Relaxed structures: Fm-3m TaC(100) on I41md TaP(001)

9 cells of TaC(100) on 8 of TaP(001), with [01-1] along [1-10]; the film is strained by −0.7% and −0.7% in the plane and +0.4% along its normal. The learned potential PET-MAD placed the film on the substrate, for up to three pairs of terminations. DFT then relaxed up to 6 Å on each side of the interface, with the rest of the substrate held and the rest of the film rigid, and the same atoms of each slab alone.

The interface (54 C, 40 P and 94 Ta atoms), relaxed in r2SCAN+rVV10:
188
Lattice="6.6354 6.6354 0 -6.6354 6.6354 0 0 0 40.32" pbc="T T F"
P -1.655 4.965 7.272
P 1.663 4.965 7.272
P -4.973 8.282 7.272
P -1.655 8.282 7.272
P 1.663 8.282 7.272
P 4.98 8.282 7.272
P -1.655 11.6 7.272
P 1.663 11.6 7.272
Ta 0.007 3.304 8.187
Ta -3.311 6.622 8.187
Ta 0.007 6.622 8.187
Ta 3.324 6.622 8.187
Ta -3.311 9.94 8.187
Ta 0.007 9.94 8.187
Ta 3.324 9.94 8.187
Ta 0.007 13.258 8.187
P 0.003 1.648 10.126
P -3.315 4.966 10.126
P 0.003 4.966 10.126
P 3.32 4.966 10.126
P -3.315 8.284 10.126
P 0.003 8.284 10.126
P 3.32 8.284 10.126
P 0.003 11.601 10.126
Ta -1.658 3.307 11.093
Ta 1.66 3.307 11.093
Ta -4.976 6.625 11.093
Ta -1.658 6.625 11.093
Ta 1.66 6.625 11.093
Ta 4.978 6.625 11.093
Ta -1.658 9.943 11.093
Ta 1.66 9.943 11.093
P 0 0 12.968
P -3.318 3.318 12.968
P 0 3.318 12.968
P 3.318 3.318 12.968
P -3.318 6.635 12.968
P 0 6.635 12.968
P 3.318 6.635 12.968
P 0 9.953 12.968
Ta -1.659 1.659 13.911
Ta 1.659 1.659 13.911
Ta -4.977 4.976 13.911
Ta -1.659 4.976 13.911
Ta 1.659 4.976 13.911
Ta 4.976 4.976 13.911
Ta -1.659 8.294 13.911
Ta 1.659 8.294 13.911
P -1.684 3.315 15.8
P 1.658 3.313 15.786
P -4.977 6.64 15.811
P -1.684 6.639 15.8
P 1.658 6.641 15.786
P 5.001 6.639 15.8
P 1.658 9.949 15.811
P -1.635 9.95 15.8
Ta -0.041 4.977 16.688
Ta 3.357 4.976 16.689
Ta -0.01 1.67 16.753
Ta -3.339 4.976 16.768
Ta -3.31 8.306 16.753
Ta -0.01 8.283 16.753
Ta 3.326 8.283 16.753
Ta 0.02 11.612 16.768
P 1.657 4.978 18.45
P -4.977 8.277 18.636
P 1.658 8.315 18.636
P -1.66 1.66 18.663
P -4.977 4.977 18.74
P -1.716 4.978 18.651
P -1.66 8.296 18.663
P -1.604 11.613 18.651
Ta 0.125 3.453 19.519
Ta 3.191 3.453 19.518
Ta 0.124 6.503 19.519
Ta 3.191 6.503 19.519
Ta -0.04 0.067 19.627
Ta -3.28 6.703 19.627
Ta -0.04 9.889 19.627
Ta 3.356 9.888 19.627
C 1.654 2.803 21.534
C -0.513 4.98 21.467
C 3.822 4.98 21.464
C 1.654 7.158 21.537
C -0.535 0.536 21.791
C -2.791 7.171 21.792
C -0.535 9.425 21.791
C 3.844 9.425 21.792
Ta 1.655 4.98 21.921
Ta -0.596 2.722 22.016
C -4.981 4.981 21.959
Ta -0.596 7.239 22.015
Ta 3.904 7.239 22.016
Ta -2.731 9.357 22.017
Ta -2.774 4.98 22.055
Ta -4.981 7.182 22.081
Ta 1.654 9.415 22.081
Ta -0.554 11.616 22.054
C -0.554 2.772 24.135
Ta 1.654 2.803 24.144
Ta -0.527 4.98 24.143
C 1.654 4.981 24.056
Ta 3.835 4.98 24.144
C -0.554 7.189 24.135
Ta 1.654 7.159 24.143
C 3.863 7.189 24.135
C -2.772 9.407 24.135
Ta -2.777 2.781 24.159
Ta -4.981 4.981 24.206
C -2.768 4.981 24.164
C -4.981 7.19 24.173
Ta -2.777 7.181 24.159
Ta 6.086 7.181 24.158
Ta -0.55 9.416 24.158
C 1.654 9.406 24.173
C -0.559 11.616 24.163
Ta -0.552 2.766 26.34
Ta 1.654 4.981 26.311
Ta -0.553 7.196 26.34
Ta 3.86 7.196 26.34
Ta -2.775 9.401 26.34
C -2.767 2.77 26.373
C 1.654 2.775 26.356
C -4.982 4.981 26.399
Ta -2.761 4.98 26.355
C -0.552 4.981 26.353
C 3.86 4.981 26.353
Ta -4.981 7.199 26.351
C -2.767 7.191 26.373
C 1.654 7.186 26.355
C 6.075 7.191 26.373
C -0.56 9.406 26.373
Ta 1.654 9.398 26.351
Ta -0.567 11.616 26.354
Ta -0.558 0.557 28.581
Ta -2.769 2.769 28.581
C -0.558 2.769 28.581
Ta 1.654 2.769 28.581
Ta -4.981 4.981 28.581
C -2.77 4.981 28.581
Ta -0.558 4.981 28.581
C 1.654 4.981 28.581
Ta 3.866 4.981 28.581
C -4.981 7.192 28.581
Ta -2.77 7.192 28.581
C -0.558 7.192 28.581
Ta 1.654 7.192 28.581
C 3.866 7.192 28.581
C -2.77 9.404 28.581
Ta -0.558 9.404 28.581
C 1.654 9.404 28.581
C -0.558 11.616 28.581
Ta -0.558 2.769 30.757
C 1.652 2.769 30.833
Ta -2.77 4.981 30.757
C -0.56 4.981 30.833
Ta 1.653 4.981 30.757
C 3.864 4.981 30.833
Ta -4.982 7.193 30.757
C -2.772 7.193 30.833
Ta -0.558 7.193 30.757
C 1.652 7.193 30.833
Ta 3.865 7.193 30.757
C 6.076 7.193 30.833
Ta -2.77 9.405 30.757
C -0.56 9.405 30.833
Ta 1.653 9.405 30.757
C 3.864 9.405 30.833
Ta -0.558 11.617 30.757
C 1.652 11.616 30.833
Ta -0.555 0.561 32.896
Ta -2.766 2.773 32.896
Ta 1.657 2.773 32.896
Ta -4.978 4.984 32.896
Ta -0.555 4.984 32.896
Ta 3.869 4.985 32.896
Ta -2.766 7.196 32.896
Ta 1.657 7.196 32.896
Ta -0.555 9.408 32.896
C -0.555 2.771 33.125
C -2.766 4.983 33.125
C 1.657 4.983 33.125
C -4.978 7.195 33.125
C -0.555 7.195 33.125
C 3.869 7.195 33.125
C -2.766 9.406 33.125
C 1.657 9.406 33.125
C -0.555 11.618 33.125

The strained slab of Fm-3m TaC(100) alone (54 C and 54 Ta atoms), relaxed in r2SCAN+rVV10:
108
Lattice="6.6354 6.6354 0 -6.6354 6.6354 0 0 0 25.6" pbc="T T F"
C 1.651 2.771 7.156
C -0.561 4.982 7.156
C 3.863 4.983 7.156
C -2.772 7.194 7.156
C 1.651 7.194 7.156
C 6.075 7.194 7.156
C -0.561 9.406 7.155
C 3.863 9.406 7.156
C 1.651 11.618 7.156
Ta -0.561 2.77 7.37
Ta -2.772 4.982 7.37
Ta 1.651 4.982 7.37
Ta -4.984 7.194 7.37
Ta -0.561 7.194 7.37
Ta 3.863 7.194 7.37
Ta -2.772 9.406 7.37
Ta 1.651 9.406 7.37
Ta -0.561 11.618 7.37
C -0.559 2.77 9.433
C -2.771 4.983 9.433
C 1.651 4.983 9.433
C -4.983 7.194 9.433
C -0.56 7.194 9.433
C 3.865 7.194 9.433
C -2.77 9.406 9.432
C 1.652 9.407 9.433
C -0.56 11.618 9.433
Ta -0.559 0.559 9.528
Ta 1.653 2.771 9.528
Ta -4.983 4.982 9.528
Ta -0.56 4.981 9.528
Ta 3.862 4.982 9.528
Ta -2.772 7.195 9.528
Ta 1.653 7.195 9.528
Ta -0.559 9.406 9.528
Ta 3.863 9.406 9.528
Ta -0.56 2.768 11.647
Ta -2.775 4.979 11.647
Ta 1.649 4.982 11.648
Ta -4.984 7.194 11.647
Ta -0.561 7.192 11.647
Ta 3.862 7.192 11.648
Ta -2.772 9.403 11.646
Ta 1.652 9.406 11.648
Ta -0.562 11.614 11.647
C 1.652 2.77 11.721
C -0.562 4.98 11.72
C 3.862 4.98 11.721
C -2.772 7.192 11.721
C 1.651 7.194 11.72
C 6.075 7.191 11.72
C -0.56 9.403 11.72
C 3.864 9.403 11.72
C 1.649 11.618 11.72
C -0.561 2.77 13.913
Ta 1.651 2.77 13.913
C -2.773 4.982 13.913
Ta -0.561 4.982 13.913
C 1.651 4.982 13.913
Ta 3.863 4.982 13.913
C -4.985 7.194 13.913
Ta -2.773 7.194 13.913
C -0.561 7.194 13.913
Ta 1.651 7.194 13.913
C 3.863 7.194 13.913
Ta 6.074 7.194 13.913
C -2.773 9.406 13.913
Ta -0.561 9.406 13.913
C 1.651 9.406 13.913
Ta 3.863 9.406 13.913
C -0.561 11.617 13.913
Ta 1.651 11.617 13.913
Ta -0.562 2.771 16.089
Ta -2.773 4.983 16.089
Ta 1.65 4.983 16.089
Ta -4.985 7.194 16.089
Ta -0.562 7.194 16.089
Ta 3.862 7.194 16.089
Ta -2.773 9.406 16.089
Ta 1.65 9.406 16.089
Ta -0.562 11.618 16.089
C 1.649 2.771 16.165
C -0.563 4.982 16.165
C 3.86 4.982 16.165
C -2.775 7.194 16.165
C 1.649 7.194 16.165
C 6.072 7.194 16.165
C -0.563 9.406 16.165
C 3.86 9.406 16.165
C 1.649 11.618 16.165
Ta -0.558 0.562 18.228
Ta -2.77 2.774 18.228
Ta 1.654 2.774 18.228
Ta -4.981 4.986 18.228
Ta -0.558 4.986 18.228
Ta 3.866 4.986 18.228
Ta -2.77 7.198 18.228
Ta 1.654 7.198 18.228
Ta -0.558 9.409 18.228
C -0.558 2.772 18.457
C -2.77 4.984 18.457
C 1.654 4.984 18.457
C -4.982 7.196 18.457
C -0.558 7.196 18.457
C 3.866 7.196 18.457
C -2.77 9.408 18.457
C 1.654 9.408 18.457
C -0.558 11.62 18.457
